Relaxed crystal structures

NaVMoO6 (Cm), relaxed in r2SCAN+rVV10:
{"group": "Cm", "cell": {"a": 9.381, "b": 3.636, "c": 7.151, "beta": 111.77}, "sites": [["Na", "2a", 0, 0, 0], ["V", "2a", 0.1953, 0, 0.6654], ["Mo", "2a", 0.8261, 0, 0.3838], ["O", "2a", 0.0281, 0, 0.6967], ["O", "2a", 0.9848, 0, 0.3163], ["O", "2a", 0.3258, 0, 0.8895], ["O", "2a", 0.6756, 0, 0.1567], ["O", "2a", 0.3192, 0, 0.4647], ["O", "2a", 0.7055, 0, 0.5857]]}

Mo3Si4O8S6 (P-62m), relaxed in r2SCAN+rVV10:
{"group": "P-62m", "cell": {"a": 5.362, "c": 13.413}, "sites": [["Mo", "3f", 0.3324, 0, 0], ["S", "2e", 0, 0, 0.1187], ["S", "4h", "1/3", "2/3", 0.1174], ["Si", "4h", "1/3", "2/3", 0.3799], ["O", "2d", "1/3", "2/3", 0.5], ["O", "6i", 0.4994, 0, 0.3421]]}

V2MoO8 (P21/m), relaxed in r2SCAN+rVV10:
{"group": "P2_1/m", "cell": {"a": 3.661, "b": 18.824, "c": 4.122, "beta": 90.54}, "sites": [["V", "4f", 0.2487, 0.0604, 0.894], ["Mo", "2e", 0.3189, 0.25, 0.9138], ["O", "4f", 0.2464, 0.0616, 0.5109], ["O", "4f", 0.2502, 0.9584, 0.0092], ["O", "4f", 0.2553, 0.1517, 0.9946], ["O", "2e", 0.3074, 0.25, 0.5023], ["O", "2e", 0.7888, 0.25, 0.0154]]}

Mo3O8Cl2 (P1), relaxed in r2SCAN+rVV10:
{"group": "P1", "cell": {"a": 3.923, "b": 3.732, "c": 14.381, "alpha": 97.45, "beta": 88.95, "gamma": 89.79}, "sites": [["Mo", "1a", 0.073, 0.299, 0.0983], ["Mo", "1a", 0.9301, 0.6998, 0.8991], ["Mo", "1a", 0.5923, 0.0727, 0.4987], ["O", "1a", 0.0193, 0.3573, 0.2145], ["O", "1a", 0.9839, 0.6418, 0.7829], ["O", "1a", 0.5161, 0.2916, 0.0838], ["O", "1a", 0.487, 0.7072, 0.9136], ["O", "1a", 1.0011, 0.7814, 0.0627], ["O", "1a", 0.0019, 0.2175, 0.9347], ["O", "1a", 0.0265, 0.0437, 0.4987], ["O", "1a", 0.5208, 0.5345, 0.4987], ["Cl", "1a", 0.5111, 0.9202, 0.3408], ["Cl", "1a", 0.4887, 0.0782, 0.6566]]}

Mo5O14Cl2 (Cm), relaxed in r2SCAN+rVV10:
{"group": "Cm", "cell": {"a": 5.371, "b": 42.496, "c": 5.365, "beta": 92.99}, "sites": [["Mo", "2a", 0.725, 0, 0.098], ["Mo", "2a", 0.219, 0, 0.577], ["Mo", "4b", 0.156, 0.1351, 0.0779], ["Mo", "4b", 0.6562, 0.1351, 0.577], ["Mo", "4b", 0.3309, 0.203, 0.4026], ["Mo", "4b", 0.8311, 0.203, 0.9027], ["O", "2a", 0.9754, 0, 0.9149], ["O", "2a", 0.8665, 0, 0.3999], ["O", "2a", 0.366, 0, 0.3016], ["O", "2a", 0.4717, 0, 0.7938], ["O", "4b", 0.1351, 0.0961, 0.1021], ["O", "4b", 0.6355, 0.0961, 0.5946], ["O", "4b", 0.3789, 0.14, 0.8544], ["O", "4b", 0.8792, 0.1406, 0.3546], ["O", "4b", 0.369, 0.1476, 0.3646], ["O", "4b", 0.8688, 0.1474, 0.8648], ["O", "4b", 0.1191, 0.1907, 0.1144], ["O", "4b", 0.618, 0.1907, 0.6157], ["O", "4b", 0.6093, 0.1977, 0.1255], ["O", "4b", 0.1082, 0.1977, 0.6245], ["O", "4b", 0.3518, 0.2421, 0.3817], ["O", "4b", 0.8519, 0.2421, 0.8819], ["Cl", "4b", 0.6343, 0.0527, 0.0877], ["Cl", "4b", 0.1342, 0.0526, 0.6089]]}

VMoO5F (Pm), relaxed in r2SCAN+rVV10:
{"group": "Pm", "cell": {"a": 4.017, "b": 3.609, "c": 6.83, "beta": 105.27}, "sites": [["Mo", "1a", 0.169, 0, 0.207], ["V", "1b", 0.7932, 0.5, 0.8111], ["O", "1a", 0.2184, 0, 0.4577], ["O", "1a", 0.5862, 0, 0.1843], ["O", "1b", 0.0337, 0.5, 0.1209], ["O", "1b", 0.4035, 0.5, 0.8179], ["O", "1a", 0.9137, 0, 0.8668], ["F", "1b", 0.765, 0.5, 0.5537]]}

Mo5O14Cl2 (Cm), relaxed in r2SCAN:
{"group": "Cm", "cell": {"a": 5.386, "b": 44.97, "c": 5.38, "beta": 93.22}, "sites": [["Mo", "2a", 0.725, 0, 0.098], ["Mo", "2a", 0.2187, 0, 0.5778], ["Mo", "4b", 0.1613, 0.1378, 0.0767], ["Mo", "4b", 0.6613, 0.1378, 0.5765], ["Mo", "4b", 0.3356, 0.2024, 0.4024], ["Mo", "4b", 0.8357, 0.2024, 0.9024], ["O", "2a", 0.9722, 0, 0.914], ["O", "2a", 0.8688, 0, 0.3987], ["O", "2a", 0.3684, 0, 0.3061], ["O", "2a", 0.4679, 0, 0.7986], ["O", "4b", 0.14, 0.1009, 0.0989], ["O", "4b", 0.6399, 0.1009, 0.5972], ["O", "4b", 0.3829, 0.1425, 0.8549], ["O", "4b", 0.883, 0.1426, 0.3549], ["O", "4b", 0.374, 0.1496, 0.364], ["O", "4b", 0.8739, 0.1496, 0.864], ["O", "4b", 0.1233, 0.1906, 0.1146], ["O", "4b", 0.6231, 0.1906, 0.6149], ["O", "4b", 0.6146, 0.1976, 0.1237], ["O", "4b", 0.1143, 0.1976, 0.6235], ["O", "4b", 0.3571, 0.2393, 0.3808], ["O", "4b", 0.8572, 0.2393, 0.8809], ["Cl", "4b", 0.636, 0.0499, 0.089], ["Cl", "4b", 0.1353, 0.0499, 0.6093]]}

Mo5O14Cl2 (Pc), relaxed in r2SCAN+rVV10:
{"group": "Pc", "cell": {"a": 21.36, "b": 5.361, "c": 5.506, "beta": 99.19}, "sites": [["Mo", "2a", 0, 0.2417, 0.05], ["Mo", "2a", 0.1686, 0.2406, -0.0395], ["Mo", "2a", 0.8311, 0.2425, 0.8019], ["Mo", "2a", 0.3383, 0.2436, 0.2146], ["Mo", "2a", 0.6613, 0.2384, 0.8879], ["O", "2a", 0.0146, 0.4467, 0.2943], ["O", "2a", 0.9855, 0.9637, 0.1914], ["O", "2a", 0.155, 0.5519, 0.2176], ["O", "2a", 0.1824, 0.0375, 0.3177], ["O", "2a", 0.8177, 0.557, 0.054], ["O", "2a", 0.8446, 0.0387, 0.1636], ["O", "2a", 0.3478, 0.4431, 0.4621], ["O", "2a", 0.3282, 0.9604, 0.3545], ["O", "2a", 0.6709, 0.4494, 0.128], ["O", "2a", 0.652, 0.9591, 0.0344], ["O", "2a", 0.0842, 0.179, 0.0038], ["O", "2a", 0.9156, 0.3323, 0.9261], ["O", "2a", 0.2535, 0.3218, 0.0841], ["O", "2a", 0.7466, 0.1923, 0.8478], ["Cl", "2a", 0.4431, 0.2074, 0.1765], ["Cl", "2a", 0.5563, 0.3087, 0.7466]]}

Mo5O14Cl2 (Pc), relaxed in r2SCAN+rVV10:
{"group": "Pc", "cell": {"a": 21.589, "b": 5.361, "c": 5.488, "beta": 98.79}, "sites": [["Mo", "2a", 0, 0.2398, 0.055], ["Mo", "2a", 0.1692, 0.2595, 0.1341], ["Mo", "2a", 0.8307, 0.261, 0.9738], ["Mo", "2a", 0.3392, 0.2423, 0.221], ["Mo", "2a", 0.6607, 0.2375, 0.8921], ["O", "2a", 0.0124, 0.4465, 0.2994], ["O", "2a", 0.9875, 0.9604, 0.1989], ["O", "2a", 0.1583, 0.5422, 0.275], ["O", "2a", 0.1802, 0.0575, 0.3821], ["O", "2a", 0.8188, 0.5396, 0.12], ["O", "2a", 0.8426, 0.0512, 0.2162], ["O", "2a", 0.3456, 0.4421, 0.4692], ["O", "2a", 0.3324, 0.9573, 0.3624], ["O", "2a", 0.6701, 0.4504, 0.1312], ["O", "2a", 0.6518, 0.9587, 0.0411], ["O", "2a", 0.0846, 0.1849, 0.0154], ["O", "2a", 0.9155, 0.3175, 0.9376], ["O", "2a", 0.2542, 0.3, 0.0937], ["O", "2a", 0.7458, 0.1909, 0.8565], ["Cl", "2a", 0.4435, 0.2225, 0.1849], ["Cl", "2a", 0.5568, 0.3062, 0.7538]]}
